Relaxed structures from a DFT study of the reaction AlH3(N(CH3)3)* → AlH2(N(CH3)3)* + H* on Al/Sc-terminated Al3Sc(111) precovered with 6.9 Cl per nm²

They can include metastable forms and reference structures, such as a clean host or a free molecule. Learned potentials proposed many of the starting structures, and made any amorphous part.

A slab (Al48Cl8Sc16), relaxed in rev-vdW-DF2 with the first 32 atoms held:
72
Lattice="11.5808 0 0 -5.7904 10.0292 0 0 0 27.5" pbc="T T F"
Sc 0 0 6
Al 2.895 0 6
Sc 5.79 0 6
Al 8.686 0 6
Al -1.448 2.507 6
Al 1.448 2.507 6
Al 4.343 2.507 6
Al 7.238 2.507 6
Sc -2.895 5.015 6
Al 0 5.015 6
Sc 2.895 5.015 6
Al 5.79 5.015 6
Al -4.343 7.522 6
Al -1.448 7.522 6
Al 1.448 7.522 6
Al 4.343 7.522 6
Al 1.448 0.836 8.364
Al 4.343 0.836 8.364
Al 7.238 0.836 8.364
Al 10.133 0.836 8.364
Sc 0 3.343 8.364
Al 2.895 3.343 8.364
Sc 5.79 3.343 8.364
Al 8.686 3.343 8.364
Al -1.448 5.85 8.364
Al 1.448 5.85 8.364
Al 4.343 5.85 8.364
Al 7.238 5.85 8.364
Sc -2.895 8.358 8.364
Al 0 8.358 8.364
Sc 2.895 8.358 8.364
Al 5.79 8.358 8.364
Al 0.037 1.661 10.672
Sc 8.738 1.679 10.742
Al -1.45 4.22 10.747
Al 4.313 4.184 10.674
Sc -0.018 6.733 10.746
Al -4.345 9.196 10.717
Al -1.47 9.229 10.703
Al 1.419 9.213 10.748
Al 4.337 9.194 10.729
Sc 2.902 1.691 10.846
Al 5.798 1.663 10.755
Al 1.452 4.177 10.778
Al 7.252 4.164 10.765
Al -2.928 6.71 10.773
Al 2.897 6.659 10.756
Sc 5.773 6.662 10.775
Al -1.293 2.589 13.027
Al 5.783 4.879 13.045
Al 0.021 5.039 13.021
Al -1.577 7.61 13.02
Sc 11.54 0.019 13.055
Al 7.246 2.447 13.05
Al 4.303 7.517 13.075
Al 1.483 7.552 13.057
Al 7.176 7.612 13.146
Al 2.878 10.001 13.054
Al 4.459 2.555 13.16
Sc -2.9 5.028 13.158
Sc 2.895 4.984 13.218
Al -3.014 9.942 13.19
Sc -0.021 10.018 13.195
Al 1.386 2.469 13.272
Cl 8.773 3.095 14.927
Cl -1.25 6.025 14.928
Cl 7.012 5.92 14.964
Cl 4.573 1.249 15.129
Cl 3.761 6.496 15.113
Cl 0.852 8.542 15.104
Cl 4.203 10.015 15.066
Cl 2.003 3.59 15.224
